Relaxed structures: Pm-3m Ni3Si(111) on Fm-3m Cu(111)

1 cell of Ni3Si(111) on 4 of Cu(111), with [1-10] along [10-1]; the film is strained by +3.2% and +3.2% in the plane and −1.9% along its normal. The learned potential PET-MAD placed the film on the substrate, for up to three pairs of terminations. DFT then relaxed up to 6 Å on each side of the interface, with the rest of the substrate held and the rest of the film rigid, and the same atoms of each slab alone.

The interface (24 Cu, 18 Ni and 6 Si atoms), relaxed in r2SCAN+rVV10:
48
Lattice="5.0479 0 0 -2.5239 4.3716 0 0 0 35.84" pbc="T T F"
Cu 1.262 0.724 6.975
Cu 3.787 0.724 6.975
Cu 0.001 2.909 6.975
Cu 2.525 2.909 6.975
Cu 0 1.452 9.002
Cu 2.524 1.452 9.002
Cu -1.262 3.638 9.002
Cu 1.262 3.638 9.002
Cu 0.005 0.002 11.035
Cu 2.529 0.002 11.035
Cu -1.257 2.188 11.035
Cu 1.267 2.188 11.035
Cu 1.273 0.726 13.083
Cu 3.798 0.725 13.072
Cu 0.01 2.912 13.082
Cu 2.535 2.912 13.083
Cu 0.014 1.447 15.133
Cu 2.548 1.446 15.134
Cu -1.244 3.635 15.133
Cu 1.279 3.639 15.133
Cu -1.242 2.174 17.187
Cu 1.28 2.175 17.158
Cu -2.505 4.36 17.186
Cu 0.02 4.361 17.187
Ni 1.28 0.712 19.192
Ni 0.015 2.907 19.195
Ni 2.549 2.904 19.193
Si 3.805 0.717 19.266
Si -1.242 3.631 21.133
Ni 0.026 1.449 21.155
Ni 2.538 1.447 21.155
Ni 1.282 3.622 21.156
Ni -1.241 2.179 23.099
Si 1.284 2.173 23.125
Ni -2.501 4.357 23.101
Ni 0.017 4.357 23.1
Si 3.811 0.717 25.048
Ni 1.283 0.712 25.064
Ni 0.022 2.901 25.061
Ni 2.549 2.899 25.064
Ni 0.014 1.445 26.993
Ni 2.545 1.441 26.998
Si -1.234 3.629 27.029
Ni 1.284 3.635 26.992
Ni -1.236 2.2 28.928
Si 1.279 2.175 28.91
Ni -2.475 4.344 28.922
Ni 0.003 4.346 28.928

The strained slab of Pm-3m Ni3Si(111) alone (18 Ni and 6 Si atoms), relaxed in r2SCAN+rVV10:
24
Lattice="5.0479 0 0 -2.5239 4.3716 0 0 0 23.04" pbc="T T F"
Ni 1.26 0.705 6.66
Si 3.788 0.724 6.675
Ni -0.021 2.923 6.667
Ni 2.54 2.919 6.661
Ni 0.01 1.455 8.594
Ni 2.521 1.453 8.592
Si -1.259 3.637 8.568
Ni 1.264 3.627 8.594
Ni -1.258 2.184 10.535
Ni -0.002 4.362 10.536
Ni 2.528 4.362 10.536
Si 1.268 2.178 10.555
Ni 1.264 0.717 12.497
Si 3.793 0.722 12.481
Ni 0.003 2.907 12.495
Ni 2.531 2.905 12.497
Ni 2.527 1.447 14.432
Ni -0.004 1.45 14.427
Ni 1.266 3.641 14.426
Si -1.252 3.635 14.462
Si 1.261 2.181 16.343
Ni -1.255 2.205 16.361
Ni -2.493 4.349 16.355
Ni -0.016 4.352 16.362
